Relaxed crystal structures

Rb2PtICl3 (Amm2), relaxed in r2SCAN+rVV10:
{"group": "Amm2", "cell": {"a": 4.441, "b": 11.047, "c": 9.543}, "sites": [["Rb", "4d", 0, 0.2257, 0], ["Pt", "2b", 0.5, 0, 0.2573], ["I", "2b", 0.5, 0, 0.5285], ["Cl", "2b", 0.5, 0, 0.0097], ["Cl", "4e", 0.5, 0.2094, 0.2546]]}

Rb2PtP2 (Cmcm), relaxed in r2SCAN+rVV10:
{"group": "Cmcm", "cell": {"a": 10.407, "b": 8.056, "c": 6.282}, "sites": [["Rb", "8g", 0.1958, 0.5709, 0.25], ["Pt", "4c", 0, 0.9489, 0.25], ["P", "8f", 0, 0.2161, 0.0658]]}

Rb2PtP2 (Cmcm), relaxed in r2SCAN+rVV10:
{"group": "Cmcm", "cell": {"a": 6.471, "b": 14.325, "c": 6.088}, "sites": [["Rb", "4c", 0, 0.7895, 0.25], ["Rb", "4c", 0, 0.4183, 0.25], ["Pt", "4a", 0, 0, 0], ["P", "8g", 0.1687, 0.1051, 0.25]]}

CsRbPtC2 (P3m1), relaxed in r2SCAN+rVV10:
{"group": "P3m1", "cell": {"a": 5.491, "c": 5.205}, "sites": [["Pt", "1a", 0, 0, 0], ["C", "1a", 0, 0, 0.3776], ["C", "1a", 0, 0, 0.6206], ["Rb", "1b", "1/3", "2/3", 0.2736], ["Cs", "1c", "2/3", "1/3", 0.7135]]}

Rb2PtCd (P-3m1), relaxed in r2SCAN:
{"group": "P-3m1", "cell": {"a": 5.8, "c": 5.26}, "sites": [["Pt", "1a", 0, 0, 0], ["Cd", "1b", 0, 0, 0.5], ["Rb", "2d", "1/3", "2/3", 0.1678]]}

RbPtH (P4/mmm), relaxed in r2SCAN+rVV10:
{"group": "P4/mmm", "cell": {"a": 4.321, "c": 3.33}, "sites": [["Pt", "1a", 0, 0, 0], ["H", "1b", 0, 0, 0.5], ["Rb", "1d", 0.5, 0.5, 0.5]]}

CsRbPtC2 (P-3m1), relaxed in r2SCAN+rVV10:
{"group": "P-3m1", "cell": {"a": 5.49, "c": 10.416}, "sites": [["Pt", "1a", 0, 0, 0], ["Pt", "1b", 0, 0, 0.5], ["C", "2c", 0, 0, 0.1889], ["C", "2c", 0, 0, 0.3104], ["Rb", "2d", "1/3", "2/3", 0.1369], ["Cs", "2d", "1/3", "2/3", 0.6413]]}

Rb2PtTeSe (Imm2), relaxed in r2SCAN:
{"group": "Imm2", "cell": {"a": 3.902, "b": 10.511, "c": 7.913}, "sites": [["Pt", "2a", 0, 0, 0], ["Te", "2b", 0, 0.5, 0.7222], ["Se", "2b", 0, 0.5, 0.2962], ["Rb", "4d", 0, 0.1977, 0.5262]]}

RbKPtTe2 (Imm2), relaxed in r2SCAN+rVV10:
{"group": "Imm2", "cell": {"a": 3.99, "b": 7.983, "c": 10.433}, "sites": [["Pt", "2a", 0, 0, 0], ["Te", "4d", 0, 0.2809, 0.5002], ["Rb", "2b", 0, 0.5, 0.7993], ["K", "2b", 0, 0.5, 0.2072]]}
